Relaxed structures from a DFT study of interstitial Cl in amorphous In-Ga-Zn oxide (In:Ga:Zn = 1:3:2)

They can include metastable forms and reference structures, such as a clean host or a free molecule. Learned potentials proposed many of the starting structures, and made any amorphous part.

A periodic cell (ClGa36In12O96Zn24, charge -1), relaxed in r2SCAN:
169
Lattice="12.8171 0 0 0 12.8171 0 0 0 12.8171" pbc="T T T"
O 0.034 0.414 0.076
Ga 3.268 10.218 0.142
Cl 10.421 4.67 0.209
O 12.51 10.727 0.445
O 2.964 12.029 0.41
O 4.917 9.426 0.531
Ga 12.711 5.168 0.684
O 11.947 6.969 0.725
Ga 2.831 5.081 0.76
O 6.35 7.05 0.766
Ga 9.753 0.556 0.916
Zn 4.471 7.553 0.886
O 12.805 3.197 1.001
O 6.025 12.216 0.989
In 0.283 8.812 1.136
Ga 4.326 2.73 1.249
Ga 9.373 9.108 1.22
Zn 7.764 3.372 1.641
O 2.345 9.511 1.594
Zn 6.227 10.317 1.578
O 8.324 1.352 1.666
O 9.033 7.315 1.683
Ga 12.564 12.124 1.716
O 4.245 4.522 1.802
O 1.37 5.492 1.751
Zn 2.715 0.109 2.108
Ga 6.67 0.71 2.07
O 10.999 9.202 2.088
O 8.097 10.126 2.051
O 6.029 2.487 2.292
Ga 7.322 7.017 2.322
O 10.828 12.662 2.26
O 3.452 1.787 2.589
Ga 0.17 2.37 2.627
O 3.827 7.022 2.589
In 10.971 7.034 2.642
O 0.781 0.625 2.663
O 11.705 5.115 2.918
O 8.827 4.277 2.981
O 0.443 7.855 3.025
O 6.514 5.508 3.082
O 4.983 10.453 3.109
Ga 3.159 10.172 3.197
O 11.218 2.276 3.297
O 0.104 11.019 3.265
Ga 4.599 5.51 3.447
Ga 2.229 7.472 3.394
Ga 10.506 3.939 3.599
Zn 0.687 5.19 3.66
O 6.099 0.389 3.8
O 7.271 8.169 3.79
O 2.738 11.869 3.762
Ga 8.227 9.752 3.906
Ga 10.844 0.571 3.997
O 0.978 3.297 3.963
In 11.511 9.712 4.105
Ga 5.671 2.207 4.252
Ga 7.626 4.719 4.34
O 2.312 5.93 4.449
O 2.703 8.93 4.427
In 2.775 2.509 4.51
O 4.478 3.741 4.516
O 10.49 7.801 4.462
Ga 5.559 11.547 4.451
Ga 0.956 12.208 4.507
O 9.697 10.574 4.676
O 7.185 10.875 4.916
O 9.342 0.708 5.011
O 7.2 3.013 4.959
O 12.121 0.073 5.201
O 4.899 6.316 5.153
O 10.147 4.132 5.399
Zn 6.481 7.408 5.385
O 1.821 0.952 5.461
O 0.013 5.828 5.739
O 4.685 1.439 5.849
O 7.687 5.837 5.752
Zn 11.615 7.404 5.929
O 12.432 9.193 5.941
Zn 1.614 9.277 5.961
In 8.928 2.426 6.082
O 4.738 11.278 6.057
In 8.627 11.873 6.105
Ga 1.798 6.034 6.218
O 1.396 11.209 6.181
In 3.147 12.48 6.413
In 4.689 4.863 6.545
Zn 12.758 1.107 6.78
O 2.585 4.445 6.868
In 11.693 4.526 6.865
O 2.156 7.649 7.018
O 6.529 8.406 7.027
Zn 8.952 5.614 7.102
O 7.654 1.014 7.161
Ga 5.882 1.748 7.221
Zn 5.707 10.121 7.243
O 11.376 2.465 7.252
Zn 12.319 10.597 7.33
O 10.688 6.522 7.48
O 5.852 3.567 7.588
O 7.438 11.015 7.719
O 10.243 11.211 7.654
O 8.98 3.605 7.799
O 1.381 1.763 8.059
O 4.619 6.34 8.227
Ga 1.724 3.552 8.315
O 12.562 12.46 8.325
Ga 3.33 7.773 8.435
O 0.206 4.584 8.485
O 3.075 12.316 8.499
O 4.044 9.502 8.56
Ga 8.86 10.288 8.582
In 6.499 7.226 8.653
Ga 10.316 2.691 8.776
O 7.959 5.787 8.836
O 12.287 9.111 8.752
O 5.659 1.098 8.913
Zn 7.169 3.976 8.94
Ga 11.004 7.824 8.886
Ga 1.391 0.169 9.133
O 9.254 8.617 9.177
Ga 10.853 12.216 9.212
O 9.922 0.996 9.286
In 7.727 0.652 9.371
Zn 4.057 0.762 9.776
O 2.81 3.766 9.795
Ga 3.381 10.779 9.837
O 2.618 6.839 9.854
Zn 3.98 5.35 10.004
Zn 9.503 5.611 10.038
O 8.909 11.561 9.951
O 7.74 2.64 10.24
O 10.46 3.896 10.153
Zn 12.369 4.749 10.34
O 11.231 6.629 10.265
O 1.574 11.329 10.309
Zn 0.282 9.815 10.382
O 6.326 7.673 10.634
O 11.589 11.201 10.576
O 2.313 1.081 10.669
O 5.678 4.724 10.687
O 4.58 11.953 10.812
O 0.187 2.831 11.017
Zn 8.33 8.482 11.007
Ga 2.033 2.878 11.227
O 3.483 9.532 11.247
O 7.142 0.187 11.402
Zn 5.45 9.183 11.444
Zn 6.215 2.973 11.49
O 8.788 6.668 11.521
Ga 1.749 7.026 11.457
Zn 9.153 3.067 11.607
Ga 8.117 11.49 11.636
O 0.717 5.46 11.784
O 0.809 8.563 11.83
O 7.276 9.918 11.788
In 6.885 5.905 11.957
Zn 1.553 12.501 11.962
Zn 10.677 7.125 12.102
Ga 5.43 0.012 12.173
Ga 10.998 10.765 12.211
O 10.039 9.129 12.281
O 10.356 1.743 12.463
O 5.064 1.813 12.53
Ga 12.178 2.072 12.459
O 3.242 6.543 12.521
O 7.559 3.937 12.649
O 2.863 3.373 12.784
O 9.54 11.774 12.799

A periodic cell (ClGa36In12O96Zn24, charge -1), relaxed in HSE06:
169
Lattice="12.8171 0 0 0 12.8171 0 0 0 12.8171" pbc="T T T"
O 0.011 0.405 0.067
Ga 3.271 10.211 0.139
Cl 10.431 4.69 0.211
O 2.933 12.007 0.398
O 4.918 9.416 0.526
O 12.494 10.723 0.465
Ga 12.714 5.172 0.675
O 11.952 6.973 0.73
Ga 2.83 5.074 0.765
O 6.353 7.038 0.776
Ga 9.744 0.559 0.918
Zn 4.472 7.546 0.904
O 12.788 3.198 0.997
O 6.014 12.229 0.978
In 0.289 8.813 1.137
Ga 4.33 2.726 1.237
Ga 9.379 9.095 1.232
Zn 7.763 3.36 1.642
O 2.353 9.499 1.589
Zn 6.218 10.333 1.569
O 8.308 1.34 1.66
O 1.366 5.468 1.748
O 9.04 7.311 1.705
Ga 12.543 12.125 1.726
O 4.238 4.508 1.806
O 8.093 10.108 2.042
Zn 2.691 0.092 2.088
Ga 6.652 0.717 2.065
O 11.001 9.195 2.097
O 6.023 2.486 2.299
Ga 7.326 7.016 2.33
O 10.814 12.678 2.268
O 3.441 1.768 2.542
O 0.766 0.628 2.645
Ga 0.156 2.369 2.615
O 3.828 6.997 2.602
In 10.987 7.035 2.64
O 11.698 5.123 2.94
O 8.829 4.256 2.988
O 0.464 7.853 3.005
O 6.523 5.502 3.081
O 4.979 10.46 3.103
Ga 3.16 10.163 3.188
O 11.217 2.283 3.303
O 0.068 11.036 3.287
Ga 4.614 5.487 3.443
Ga 2.237 7.466 3.402
Ga 10.506 3.942 3.609
Zn 0.693 5.178 3.656
O 2.715 11.85 3.732
O 6.077 0.391 3.785
O 7.263 8.171 3.79
O 0.988 3.285 3.938
Ga 8.21 9.755 3.895
Ga 10.855 0.587 4.005
In 11.499 9.708 4.109
Ga 5.68 2.196 4.275
Ga 7.631 4.708 4.336
In 2.772 2.474 4.438
O 2.708 8.928 4.422
Ga 5.553 11.551 4.443
O 4.458 3.702 4.518
O 2.294 5.94 4.467
O 10.519 7.796 4.454
Ga 0.962 12.204 4.516
O 9.685 10.545 4.684
O 7.192 10.911 4.878
O 9.368 0.703 5.045
O 7.208 3.008 4.966
O 12.144 0.111 5.201
O 4.918 6.258 5.154
O 1.873 0.94 5.435
O 10.158 4.105 5.41
Zn 6.487 7.381 5.386
O 7.73 5.844 5.72
O 0.008 5.818 5.763
O 4.73 1.412 5.867
Zn 11.626 7.404 5.929
O 12.435 9.201 5.933
Zn 1.619 9.284 5.955
O 4.73 11.264 6.041
In 8.926 2.424 6.091
In 8.637 11.858 6.089
Ga 1.785 6.042 6.23
O 1.409 11.217 6.181
In 3.159 12.476 6.415
In 4.656 4.839 6.553
Zn 12.739 1.11 6.803
O 2.577 4.473 6.899
In 11.687 4.529 6.876
O 2.152 7.654 7.026
O 6.49 8.37 7.036
Zn 8.954 5.625 7.099
O 7.671 1.022 7.19
Ga 5.899 1.745 7.239
Zn 5.706 10.103 7.225
O 11.381 2.484 7.28
Zn 12.309 10.588 7.337
O 10.691 6.529 7.484
O 5.854 3.57 7.578
O 7.468 10.967 7.658
O 10.259 11.222 7.659
O 8.988 3.606 7.797
O 1.384 1.766 8.046
O 4.603 6.333 8.23
Ga 1.712 3.552 8.318
O 12.565 12.468 8.342
Ga 3.322 7.774 8.442
O 0.196 4.577 8.49
O 3.08 12.325 8.491
O 4.033 9.502 8.566
Ga 8.875 10.297 8.571
In 6.472 7.205 8.661
Ga 10.315 2.698 8.79
O 7.955 5.797 8.824
O 12.292 9.105 8.752
O 5.676 1.119 8.934
Zn 7.191 3.975 8.913
Ga 11.005 7.829 8.889
Ga 1.399 0.175 9.124
O 9.27 8.636 9.178
Ga 10.857 12.224 9.218
O 9.937 1.007 9.31
In 7.743 0.689 9.387
Zn 4.059 0.757 9.767
O 2.798 3.764 9.794
Ga 3.382 10.784 9.839
O 2.623 6.854 9.87
O 8.887 11.582 9.924
Zn 3.968 5.346 10.004
Zn 9.498 5.627 10.036
O 7.749 2.662 10.24
O 10.451 3.908 10.157
Zn 12.363 4.752 10.344
O 11.221 6.641 10.266
O 1.577 11.332 10.293
Zn 0.283 9.818 10.383
O 6.335 7.68 10.625
O 11.568 11.187 10.579
O 2.301 1.084 10.658
O 5.671 4.754 10.713
O 4.58 11.966 10.814
O 0.186 2.834 11.03
Zn 8.329 8.484 10.996
Ga 2.028 2.876 11.226
O 3.494 9.546 11.245
O 7.155 0.194 11.398
Zn 5.458 9.19 11.441
Zn 6.224 3.004 11.489
O 8.778 6.671 11.523
Ga 1.75 7.03 11.469
Zn 9.157 3.084 11.619
Ga 8.128 11.497 11.618
O 0.711 5.473 11.783
O 0.815 8.567 11.84
O 7.28 9.934 11.761
In 6.886 5.916 11.966
Zn 1.54 12.502 11.952
Zn 10.674 7.128 12.107
Ga 5.448 0.029 12.158
Ga 10.995 10.763 12.221
O 10.034 9.132 12.296
O 5.078 1.824 12.521
O 10.349 1.759 12.486
Ga 12.171 2.068 12.462
O 3.229 6.544 12.543
O 7.569 3.954 12.654
O 2.866 3.377 12.774
O 9.542 11.787 12.784
